Relaxed structures: F-43m ZnTe(100) on I-42m Cu2HgSiTe4(001)

2 cells of ZnTe(100) on 1 of Cu2HgSiTe4(001), with [001] along [100]; the film is strained by +0.6% and +0.6% in the plane and −0.6% along its normal. The learned potential PET-MAD placed the film on the substrate, for up to three pairs of terminations. DFT then relaxed up to 6 Å on each side of the interface, with the rest of the substrate held and the rest of the film rigid, and the same atoms of each slab alone.

The interface (8 Cu, 4 Hg, 4 Si, 28 Te and 12 Zn atoms), relaxed in r2SCAN+rVV10:
56
Lattice="6.1213 0 0 0 6.1213 0 0 0 53.76" pbc="T T F"
Cu 3.059 0.046 7.366
Te 4.968 1.529 7.394
Te 1.196 4.625 7.394
Hg 3.053 3.045 8.892
Si 6.12 6.12 9.058
Te 1.426 1.411 10.618
Te 4.687 4.707 10.61
Cu 3.061 0 11.963
Cu 0 3.061 11.963
Te 4.463 1.659 13.314
Te 1.659 4.463 13.314
Hg 0 0 14.912
Si 3.061 3.061 14.912
Te 1.659 1.659 16.509
Te 4.463 4.463 16.509
Cu 3.061 0 17.86
Cu 0 3.061 17.86
Te 4.719 1.402 19.211
Te 1.402 4.719 19.211
Si 0 0 20.808
Hg 3.061 3.061 20.808
Te 1.402 1.402 22.406
Te 4.719 4.719 22.406
Cu 3.061 0 23.757
Cu 0 3.061 23.757
Te 4.453 1.671 25.101
Te 1.67 4.446 25.101
Hg 6.116 6.113 26.638
Si 3.057 3.054 26.734
Te 1.586 1.649 28.28
Te 4.524 4.459 28.282
Cu 6.115 3.053 29.727
Zn 3.053 6.115 29.826
Te 4.66 1.526 31.157
Te 1.451 4.577 31.157
Zn 3.056 3.052 32.62
Zn 6.116 6.112 32.719
Te 1.54 1.537 34.175
Te 4.572 4.567 34.175
Zn 6.117 3.053 35.682
Zn 3.057 6.113 35.682
Te 4.587 1.522 37.194
Te 1.527 4.583 37.194
Zn 3.057 3.053 38.705
Zn 6.117 6.113 38.705
Te 1.527 1.522 40.217
Te 4.587 4.583 40.217
Zn 6.117 3.053 41.728
Zn 3.057 6.113 41.728
Te 4.599 1.534 43.239
Te 1.516 4.571 43.239
Zn 3.057 3.053 44.773
Zn 6.12 6.114 44.77
Te 4.393 4.782 46.35
Te 1.715 1.333 46.354
Zn 6.11 3.053 46.399

The strained slab of F-43m ZnTe(100) alone (12 Te and 12 Zn atoms), relaxed in r2SCAN+rVV10:
24
Lattice="6.1213 0 0 0 6.1213 0 0 0 28.8" pbc="T T F"
Zn 3.054 0 6.708
Te 4.781 1.719 6.752
Te 1.335 4.394 6.753
Zn 3.055 3.053 8.334
Zn 6.113 6.113 8.334
Te 1.536 1.511 9.866
Te 4.577 4.591 9.866
Zn 6.118 3.052 11.375
Zn 3.057 6.113 11.375
Te 4.588 1.522 12.887
Te 1.527 4.582 12.887
Zn 3.057 3.052 14.398
Zn 6.118 6.113 14.398
Te 1.527 1.522 15.91
Te 4.588 4.582 15.91
Zn 6.118 3.052 17.422
Zn 3.057 6.113 17.422
Te 4.599 1.534 18.932
Te 1.517 4.571 18.932
Zn 3.057 3.052 20.466
Zn 6.12 6.114 20.463
Te 1.716 1.332 22.047
Te 4.394 4.781 22.043
Zn 6.11 3.052 22.092

The interface (8 Cu, 4 Hg, 4 Si, 28 Te and 12 Zn atoms), relaxed in r2SCAN+rVV10:
56
Lattice="6.1213 0 0 0 6.1213 0 0 0 56" pbc="T T F"
Cu 3.059 0.046 6.957
Te 4.968 1.529 6.985
Te 1.196 4.625 6.985
Hg 3.053 3.045 8.483
Si 6.12 6.12 8.648
Te 1.426 1.411 10.209
Te 4.687 4.707 10.201
Cu 3.061 0 11.554
Cu 0 3.061 11.554
Te 4.463 1.659 12.905
Te 1.659 4.463 12.905
Hg 0 0 14.502
Si 3.061 3.061 14.502
Te 1.659 1.659 16.1
Te 4.463 4.463 16.1
Cu 3.061 0 17.451
Cu 0 3.061 17.451
Te 4.719 1.402 18.801
Te 1.402 4.719 18.801
Si 0 0 20.399
Hg 3.061 3.061 20.399
Te 1.402 1.402 21.997
Te 4.719 4.719 21.997
Cu 3.061 0 23.347
Cu 0 3.061 23.347
Te 4.485 1.645 24.684
Te 1.629 4.482 24.701
Si 3.06 3.058 26.245
Hg 6.106 0.003 26.384
Te 1.851 1.559 27.896
Te 4.344 4.494 27.896
Cu 5.87 2.655 28.582
Te 4.798 1.152 30.379
Zn 0.177 0.347 32.222
Zn 4.006 2.603 32.26
Te 2.058 1.452 33.647
Te 5.151 4.499 33.625
Zn 0.513 2.953 35.176
Zn 3.56 5.978 35.152
Te 5.1 1.408 36.671
Te 2.039 4.468 36.671
Zn 3.57 2.938 38.182
Zn 0.509 5.999 38.182
Te 2.039 1.408 39.694
Te 5.1 4.468 39.694
Zn 0.509 2.938 41.206
Zn 3.57 5.999 41.206
Te 5.1 1.408 42.717
Te 2.039 4.468 42.717
Zn 3.584 2.921 44.221
Zn 0.493 6.014 44.22
Te 2.038 1.408 45.749
Te 5.098 4.469 45.747
Zn 0.92 3.352 47.128
Zn 3.156 5.586 47.131
Te 2.035 4.47 49.053

The strained slab of F-43m ZnTe(100) alone (12 Te and 12 Zn atoms), relaxed in r2SCAN+rVV10:
24
Lattice="6.1213 0 0 0 6.1213 0 0 0 32" pbc="T T F"
Te 5.106 1.4 6.628
Zn 0.107 0.292 8.547
Zn 3.996 2.524 8.546
Te 2.051 1.407 9.943
Te 5.113 4.467 9.943
Zn 0.535 2.951 11.47
Zn 3.565 5.981 11.469
Te 5.112 1.404 12.976
Te 2.052 4.465 12.976
Zn 3.582 2.934 14.487
Zn 0.521 5.995 14.487
Te 2.052 1.404 15.999
Te 5.112 4.465 15.999
Zn 0.521 2.934 17.511
Zn 3.582 5.995 17.511
Te 5.112 1.404 19.022
Te 2.052 4.465 19.022
Zn 3.596 2.917 20.526
Zn 0.506 6.01 20.525
Te 2.05 1.405 22.054
Te 5.11 4.465 22.052
Zn 0.932 3.348 23.433
Zn 3.169 5.582 23.436
Te 2.047 4.466 25.358
